Relaxed surfaces of NpOS (P4/nmm)

Miller indices refer to the conventional cell with roughly a = 3.8 Å, c = 6.6 Å. A slab's termination, or an adsorbate's site, needn't be the most stable one. Unless it was free, the lattice is the bulk crystal's, which may come from another functional.

A (212) slab (14 Np, 14 O and 14 S atoms, net moment 42 μB), relaxed in r2SCAN:
42
Lattice="7.7287 0 0 -1.8809 8.3463 0 0 0 26.0108" pbc="T T F"
S -1.165 7.235 7.7
O 3.536 7.306 8.09
Np 6.561 0.779 8.167
O 4.558 1.301 8.809
S 6.545 3.633 9.063
Np 1.387 7.871 9.08
S 1.345 1.582 9.315
Np 4.677 5.819 9.417
O 3.496 3.97 9.621
O 2.482 6.26 10.268
Np 1.404 4.172 10.517
S 6.577 0.093 10.757
Np 4.628 2.434 10.82
S -0.499 6.427 10.763
O 3.5 0.348 11.101
O 2.555 2.761 11.852
Np 1.374 0.73 12.057
S 4.719 5.01 12.207
S -0.512 2.926 12.268
Np 2.743 7.17 12.446
O 1.641 5.152 12.622
O 0.65 7.587 13.389
Np -0.452 5.569 13.564
S 4.684 1.467 13.743
S 5.301 7.729 13.804
Np 2.798 3.663 13.954
O 1.617 1.632 14.158
O 0.672 4.044 14.91
Np 7.273 1.959 15.191
S 2.79 6.312 15.247
S 5.324 4.299 15.253
Np 2.769 0.221 15.493
O -0.191 6.479 15.743
O 0.676 0.423 16.389
Np 5.343 6.92 16.594
S 2.827 2.81 16.696
S 5.356 0.76 16.948
Np 0.904 4.868 16.931
O -0.386 3.092 17.202
Np 5.34 3.614 17.844
O 6.484 5.433 17.921
S 3.456 5.504 18.311

A (203) slab (16 Np, 16 O and 16 S atoms, net moment 48 μB), relaxed in r2SCAN:
48
Lattice="3.8296 0 0 0 17.6526 0 0 0 26.8915" pbc="T T F"
O 2.872 17.233 7.728
S 2.872 2.632 7.942
Np 2.872 15.104 8.383
S 0.957 13.045 8.506
Np 0.957 0.668 8.58
O 2.872 6.799 9.111
O 0.957 16.013 9.097
S 2.872 9.856 9.192
Np 2.872 4.711 9.85
Np 0.957 7.945 9.876
O 0.957 5.675 10.55
O 2.872 14.667 10.507
S 0.957 2.679 10.616
S 2.872 0.083 10.774
Np 2.872 12.2 10.875
Np 0.957 15.622 11.415
S 0.957 10.208 11.729
O 0.957 13.289 11.771
S 2.872 7.569 12.125
O 2.872 4.545 12.163
Np 2.872 2.311 12.821
Np 0.957 5.543 12.951
O 2.872 12.073 13.237
S 0.957 0.187 13.366
S 2.872 15.175 13.525
O 0.957 3.289 13.654
Np 2.872 9.819 13.941
Np 0.957 13.051 14.07
O 0.957 10.816 14.728
S 0.957 7.793 14.766
O 2.872 2.073 15.121
S 2.872 5.154 15.163
Np 2.872 17.393 15.476
Np 0.957 3.162 16.016
S 0.957 15.279 16.117
O 2.872 9.687 16.342
S 2.872 12.683 16.275
O 0.957 0.695 16.384
Np 2.872 7.417 17.015
Np 0.957 10.651 17.041
S 0.957 5.506 17.7
O 0.957 8.563 17.781
O 2.872 17.001 17.794
Np 2.872 14.694 18.311
S 2.872 2.317 18.386
Np 0.957 0.258 18.508
S 0.957 12.73 18.95
O 0.957 15.781 19.163

A (211) slab (14 Np, 14 O and 14 S atoms, net moment 42 μB), relaxed in r2SCAN:
42
Lattice="7.737 0 0 3.791 7.6699 0 0 0 26.4973" pbc="T T F"
S 4.508 6.035 7.486
O 8.819 5.243 7.853
Np 0.66 0.902 8.464
Np 6.905 4.871 8.512
O 6.38 0.21 8.76
S 6.996 7.529 9.046
O 7.149 2.667 9.101
S 2.562 2.871 9.301
Np 10.187 5.703 9.414
Np 5.152 1.616 10.057
O 8.145 4.979 10.358
S 5.066 4.614 10.55
S 0.686 0.151 11.006
O 9.126 7.393 11.199
Np 8.434 3.026 11.503
Np 7.049 6.544 11.733
O 6.319 2.118 11.952
S 3.229 1.723 12.263
S 2.572 4.874 12.608
O 7.249 4.477 12.82
Np 6.517 0.068 13.118
Np 5.166 3.634 13.379
O 8.225 6.895 13.677
S 5.165 6.498 13.889
S 8.454 1.979 14.234
O 5.365 1.584 14.545
Np 8.425 4.828 14.765
Np 3.249 0.676 14.994
O 6.348 3.979 15.298
S 3.26 3.551 15.492
S 10.408 6.757 15.947
O 7.329 6.393 16.139
Np 6.531 2.086 16.44
Np 5.287 5.669 17.083
S 1.384 0.831 17.197
O 4.534 1.035 17.396
S 8.478 3.843 17.452
O 5.303 3.492 17.738
Np 3.286 2.8 18.033
Np 8.569 6.501 17.985
O 6.655 6.128 18.645
S 3.229 5.337 19.011
